Relaxed structures from a DFT study of the 180° domain wall on (010) in polar orthorhombic (Pca21) ZrO2

They can include metastable forms and reference structures, such as a clean host or a free molecule. Learned potentials proposed many of the starting structures, and made any amorphous part.

The unit cell (ZrO2), relaxed in r2SCAN+rVV10:
{"group": "Pca2_1", "cell": {"a": 5.113, "b": 4.909, "c": 5.19}, "sites": [["O", "4a", 0.1259, 0.5784, 0.6293], ["O", "4a", 0.2403, 0.0464, 0.2502], ["Zr", "4a", 0.0324, 0.7701, 0.0005]]}

The unit cell (ZrO2), relaxed in LDA:
{"group": "Pca2_1", "cell": {"a": 5.057, "b": 4.865, "c": 5.145}, "sites": [["O", "4a", 0.1265, 0.5779, 0.6321], ["O", "4a", 0.2403, 0.0467, 0.2479], ["Zr", "4a", 0.033, 0.7704, 0.9999]]}

The unit cell (ZrO2), relaxed in HSE06:
{"group": "Pca2_1", "cell": {"a": 5.109, "b": 4.905, "c": 5.184}, "sites": [["O", "4a", 0.1298, 0.5743, 0.6339], ["O", "4a", 0.2379, 0.0436, 0.2478], ["Zr", "4a", 0.0322, 0.7692, 0.9983]]}

The unit cell (ZrO2), relaxed in r2SCAN:
{"group": "Pca2_1", "cell": {"a": 5.127, "b": 4.92, "c": 5.202}, "sites": [["O", "4a", 0.1278, 0.5763, 0.6312], ["O", "4a", 0.2389, 0.0451, 0.2491], ["Zr", "4a", 0.0322, 0.7697, 0.9997]]}

The unit cell (ZrO2), relaxed in PBEsol:
{"group": "Pca2_1", "cell": {"a": 5.099, "b": 4.899, "c": 5.18}, "sites": [["O", "4a", 0.127, 0.5773, 0.6315], ["O", "4a", 0.2396, 0.0462, 0.2484], ["Zr", "4a", 0.0329, 0.7702, 0.0001]]}
